Relaxed structures from a DFT study of the aqueous cleavage of the Si-Sb bond of SiH2(OH)-SbH2 (a cluster model of antimony-doped silicon) by HF; 3 further explicit waters

They can include metastable forms and fragments. Learned potentials proposed many of the starting structures.

The reactants' complex (1 F, 12 H, 4 O, 1 Sb and 1 Si atoms, singlet), relaxed in B3LYP-D4 in a continuum of water:
19
pbc="F F F"
O 1.479 0.742 -0.352
Si 1.834 -0.753 -0.998
Sb -0.132 -2.411 -0.603
F -1.978 0.352 1.992
O -0.681 1.997 -1.492
O 0.714 0.745 2.199
O -2.552 0.499 -0.335
H -2.227 0.406 0.988
H 2.019 -0.526 -2.453
H 3.113 -1.26 -0.432
H 0.375 -2.667 1.019
H 0.846 -3.711 -1.163
H 0.149 1.638 -1.093
H -1.873 1.081 -0.79
H -0.714 2.929 -1.226
H -0.252 0.566 2.182
H 1.1 -0.004 2.679
H 1.225 0.758 0.616
H -2.446 -0.38 -0.736

The products' complex (1 F, 12 H, 4 O, 1 Sb and 1 Si atoms, singlet), relaxed in B3LYP-D4 in a continuum of water:
19
pbc="F F F"
O -0.915 -1.084 -0.736
Si -2.148 -1.342 0.293
Sb 0.892 1.188 2.048
F -3.365 -2.07 -0.509
O 2.256 0.945 -1.495
O 1.805 -1.55 -0.397
O -0.428 1.183 -1.941
H -0.766 1.915 -1.401
H -1.723 -2.305 1.322
H -2.717 -0.087 0.817
H 0.213 1.908 3.456
H -0.08 -0.215 2.253
H -0.801 -0.198 -1.211
H 2.503 1.531 -0.763
H 2.189 0.049 -1.08
H 2.003 -1.499 0.551
H 0.824 -1.486 -0.45
H -0.298 1.919 1.049
H 0.556 1.2 -1.807

An intermediate (1 F, 12 H, 4 O, 1 Sb and 1 Si atoms, singlet), relaxed in B3LYP-D4 in a continuum of water:
19
pbc="F F F"
O 0.545 1.297 0.502
Si -1.148 1.144 0.726
Sb -1.675 2.318 -1.784
F -0.811 0.311 2.23
O 0.469 -2.086 2.087
O 0.458 -1.417 -2.076
O 1.707 -0.985 0.133
H 0.773 1.848 -0.265
H -1.885 2.229 1.415
H -1.884 -0.04 0.212
H -0.281 3.334 -1.9
H -0.866 1.076 -2.681
H -0.048 -1.277 2.303
H 1.008 -2.271 2.873
H 1.295 -1.539 0.896
H -0.008 -0.575 -2.249
H -0.249 -2.078 -1.993
H 1.363 -0.04 0.31
H 1.236 -1.248 -0.74

An intermediate (1 F, 12 H, 4 O, 1 Sb and 1 Si atoms, singlet), relaxed in B3LYP-D4 in a continuum of water:
19
pbc="F F F"
O 0.479 0.331 -1.448
Si 1.837 -0.57 -1.311
Sb 0.407 2.763 1.228
F 1.682 -1.592 -0.045
O -0.38 -1.874 1.93
O -2.138 -0.566 -1.359
O -1.797 0.092 1.09
H 0.321 1.025 -0.752
H 1.934 -1.411 -2.513
H 3.032 0.238 -1.016
H 0.729 3.454 -0.324
H 1.947 1.975 1.211
H 0.408 -1.866 1.356
H -1.243 -0.689 1.47
H -0.041 -1.749 2.831
H -1.24 -0.285 -1.644
H -2.759 -0.009 -1.856
H -1.158 0.89 1.042
H -2.019 -0.158 0.112
